Relaxed structures: Pm-3m MgAu(110) on Pm-3m LaCd(110)

3 cells of MgAu(110) on 2 of LaCd(110), with [1-11] along [1-10]; the film is strained by −2.0% and −2.0% in the plane and +1.7% along its normal. The learned potential PET-MAD placed the film on the substrate, for up to three pairs of terminations. DFT then relaxed up to 6 Å on each side of the interface, with the rest of the substrate held and the rest of the film rigid, and the same atoms of each slab alone.

The interface (15 Au, 10 Cd, 10 La and 15 Mg atoms), relaxed in r2SCAN+rVV10:
50
Lattice="0 5.5229 0 -7.8105 0 0 0 0 38.4" pbc="T T F"
La -3.907 5.519 7.602
La -0.002 5.519 7.602
Cd -5.855 2.761 7.769
Cd -1.95 2.761 7.769
Cd -5.855 0.003 10.252
Cd -1.95 0.003 10.252
La -3.908 2.76 10.444
La -0.003 2.76 10.444
La -3.905 0 13.123
La 0 0 13.123
Cd -5.858 2.761 13.123
Cd -1.953 2.761 13.123
Cd -5.823 0.02 15.862
Cd -1.988 0.046 15.858
La -3.903 2.792 15.875
La 0 2.795 15.889
La -0.005 0.074 18.586
Cd -1.978 2.798 18.623
Cd -5.834 2.872 18.614
La -3.908 0.07 18.699
Au -3.913 2.869 20.859
Au -1.496 1.118 21.092
Au -6.327 4.607 21.092
Mg -6.52 1.85 21.387
Mg -1.311 3.88 21.394
Mg -3.914 0.11 21.799
Mg -0.007 0.108 23.593
Au -0.005 2.87 23.646
Mg -2.604 1.97 23.71
Mg -5.219 3.771 23.709
Au -5.265 1.061 23.882
Au -2.56 4.681 23.883
Mg -3.912 0.11 26.116
Au -1.309 1.03 26.116
Mg -6.516 1.951 26.116
Au -3.912 2.871 26.116
Mg -1.309 3.792 26.116
Au -6.516 4.712 26.116
Mg -0.01 0.108 28.438
Au -5.217 1.03 28.448
Mg -2.613 1.949 28.438
Au -0.01 2.871 28.448
Mg -5.217 3.79 28.438
Au -2.613 4.712 28.448
Au -1.312 1.024 30.669
Au -3.915 2.865 30.669
Au -6.519 4.706 30.669
Mg -3.916 0.105 30.863
Mg -6.52 1.946 30.863
Mg -1.313 3.787 30.863

The strained slab of Pm-3m MgAu(110) alone (15 Au and 15 Mg atoms), relaxed in r2SCAN+rVV10:
30
Lattice="0 5.5229 0 -7.8105 0 0 0 0 23.04" pbc="T T F"
Mg -3.923 0.1 6.765
Mg -6.525 1.946 6.769
Mg -1.32 3.776 6.765
Au -1.311 1.01 6.981
Au -3.923 2.863 6.982
Au -6.53 4.705 6.981
Mg -0.012 0.109 9.217
Au -5.219 1.023 9.178
Mg -2.615 1.952 9.213
Au -0.016 2.872 9.177
Mg -5.221 3.786 9.214
Au -2.618 4.713 9.175
Mg -3.908 0.123 11.528
Au -1.305 1.043 11.528
Mg -6.512 1.964 11.528
Au -3.908 2.884 11.528
Mg -1.305 3.804 11.528
Au -6.512 4.725 11.528
Mg -0.006 0.121 13.85
Au -5.213 1.043 13.86
Mg -2.609 1.962 13.85
Au -0.006 2.884 13.86
Mg -5.213 3.803 13.85
Au -2.609 4.725 13.86
Au -1.308 1.037 16.081
Au -3.912 2.878 16.081
Au -6.515 4.719 16.081
Mg -3.912 0.118 16.275
Mg -6.516 1.959 16.275
Mg -1.309 3.8 16.275
